Relaxed structures: R-3m Bi(0001) on F-43m SiGe(110)

5 cells of Bi(0001) on 4 of SiGe(110), with [10-10] along [1-10]; the film is strained by −0.2% and −2.2% in the plane and +1.9% along its normal. The learned potential PET-MAD placed the film on the substrate, for up to three pairs of terminations. DFT then relaxed up to 6 Å on each side of the interface, with the rest of the substrate held and the rest of the film rigid, and the same atoms of each slab alone.

The interface (Bi30Ge48H8Si48), relaxed in r2SCAN+rVV10:
134
Lattice="-7.8213 0 0 -3.9106 -11.061 0 0 0 50.4" pbc="T T F"
H -9.77 -7.421 7.525
H -5.859 -7.421 7.525
H -5.859 -1.89 7.525
H -1.949 -1.89 7.525
H -7.808 -10.541 7.555
H -3.897 -10.541 7.555
H -7.808 -5.011 7.555
H -3.897 -5.011 7.555
Si -7.814 -9.662 8.762
Si -3.903 -9.662 8.762
Ge -9.769 -8.313 8.778
Ge -5.858 -8.313 8.778
Si -7.814 -4.132 8.762
Si -3.903 -4.132 8.762
Ge -5.858 -2.783 8.778
Ge -1.948 -2.783 8.778
Ge -11.725 -11.059 10.697
Ge -7.814 -11.059 10.697
Si -9.771 -6.908 10.697
Si -5.86 -6.908 10.697
Ge -7.814 -5.528 10.697
Ge -3.903 -5.528 10.697
Si -5.86 -1.377 10.697
Si -1.95 -1.377 10.697
Si -7.819 -9.677 12.65
Si -3.908 -9.677 12.65
Ge -9.773 -8.294 12.652
Ge -5.862 -8.294 12.652
Si -7.819 -4.147 12.65
Si -3.908 -4.147 12.65
Ge -5.862 -2.764 12.652
Ge -1.952 -2.764 12.652
Si -9.777 -6.913 14.606
Si -5.866 -6.913 14.606
Ge -7.821 -5.53 14.606
Ge -3.911 -5.53 14.606
Si -5.866 -1.383 14.606
Si -1.955 -1.383 14.606
Ge -3.911 0 14.606
Ge 0 0 14.606
Si -7.821 -9.678 16.561
Si -3.911 -9.678 16.561
Ge -9.777 -8.296 16.561
Ge -5.866 -8.296 16.561
Si -7.821 -4.148 16.561
Si -3.911 -4.148 16.561
Ge -5.866 -2.765 16.561
Ge -1.955 -2.765 16.561
Si -9.777 -6.913 18.517
Si -5.866 -6.913 18.517
Ge -7.821 -5.53 18.517
Ge -3.911 -5.53 18.517
Si -5.866 -1.383 18.517
Si -1.955 -1.383 18.517
Ge -3.911 0 18.517
Ge 0 0 18.517
Si -7.821 -9.678 20.472
Si -3.911 -9.678 20.472
Ge -9.777 -8.296 20.472
Ge -5.866 -8.296 20.472
Si -7.821 -4.148 20.472
Si -3.911 -4.148 20.472
Ge -5.866 -2.765 20.472
Ge -1.955 -2.765 20.472
Si -9.777 -6.913 22.427
Si -5.866 -6.913 22.427
Ge -7.821 -5.53 22.427
Ge -3.911 -5.53 22.427
Si -5.866 -1.383 22.427
Si -1.955 -1.383 22.427
Ge -3.911 0 22.427
Ge 0 0 22.427
Si -7.821 -9.678 24.383
Si -3.911 -9.678 24.383
Ge -9.777 -8.296 24.383
Ge -5.866 -8.296 24.383
Si -7.821 -4.148 24.383
Si -3.911 -4.148 24.383
Ge -5.866 -2.765 24.383
Ge -1.955 -2.765 24.383
Si -5.857 -6.857 26.266
Ge -7.805 -0.036 26.317
Ge -3.92 -0.043 26.297
Si -9.773 -6.893 26.386
Ge -7.807 -5.498 26.353
Ge -3.912 -5.488 26.382
Si -5.861 -1.427 26.403
Si -1.953 -1.418 26.355
Ge -5.864 -8.289 28.132
Si -7.798 -9.666 28.18
Si -3.91 -9.665 28.219
Ge -1.941 -2.866 28.279
Ge -9.761 -8.285 28.366
Si -7.773 -4.19 28.37
Si -3.944 -4.177 28.432
Ge -5.866 -2.696 28.497
Ge -7.644 -11.005 30.125
Si -5.913 -6.937 30.085
Ge -4.046 -11.016 30.178
Si -1.941 -1.536 30.238
Si -9.7 -6.907 30.383
Ge -3.915 -5.62 30.414
Ge -7.796 -5.428 30.438
Si -5.831 -1.1 30.494
Bi -5.876 -9.307 31.55
Bi -1.668 -3.431 32.301
Bi -9.234 -8.224 32.767
Bi -5.376 -5.471 33.039
Bi -5.44 -0.901 33.176
Bi -5.917 -10.084 34.427
Bi -8.152 -5.844 34.449
Bi -8.114 -1.629 34.391
Bi -3.862 -7.728 34.538
Bi -3.952 -3.23 34.464
Bi -6.727 -7.695 36.914
Bi -10.583 -10.003 36.999
Bi -2.735 -5.587 36.987
Bi -6.641 -3.372 36.98
Bi -2.764 -1.179 37.054
Bi -5.345 -10.013 38.643
Bi -9.256 -7.801 38.643
Bi -5.345 -5.589 38.643
Bi -1.435 -3.377 38.643
Bi -5.345 -1.164 38.643
Bi -7.909 -9.999 41.217
Bi -3.998 -7.787 41.217
Bi -7.909 -5.574 41.217
Bi -3.998 -3.362 41.217
Bi -7.909 -1.15 41.217
Bi -10.498 -10.001 42.844
Bi -6.587 -7.789 42.844
Bi -2.677 -5.577 42.844
Bi -6.587 -3.365 42.844
Bi -2.677 -1.153 42.844

The strained slab of R-3m Bi(0001) alone (Bi30), relaxed in r2SCAN+rVV10:
30
Lattice="-7.8213 0 0 -3.9106 -11.061 0 0 0 23.04" pbc="T T F"
Bi -5.342 -9.986 6.536
Bi -9.252 -7.773 6.534
Bi -5.341 -5.562 6.533
Bi -1.431 -3.348 6.534
Bi -5.343 -1.136 6.534
Bi -7.944 -9.984 8.173
Bi -4.031 -7.772 8.173
Bi -7.942 -5.559 8.171
Bi -4.033 -3.348 8.171
Bi -7.943 -1.136 8.174
Bi -10.52 -9.979 10.696
Bi -6.61 -7.767 10.695
Bi -2.699 -5.554 10.695
Bi -6.61 -3.342 10.696
Bi -2.699 -1.13 10.695
Bi -5.297 -9.979 12.324
Bi -9.208 -7.766 12.324
Bi -5.297 -5.554 12.324
Bi -1.387 -3.342 12.324
Bi -5.297 -1.13 12.324
Bi -7.861 -9.964 14.897
Bi -3.95 -7.752 14.897
Bi -7.861 -5.54 14.897
Bi -3.95 -3.328 14.897
Bi -7.861 -1.115 14.897
Bi -10.45 -9.967 16.525
Bi -6.539 -7.754 16.525
Bi -2.628 -5.542 16.525
Bi -6.539 -3.33 16.525
Bi -2.628 -1.118 16.525
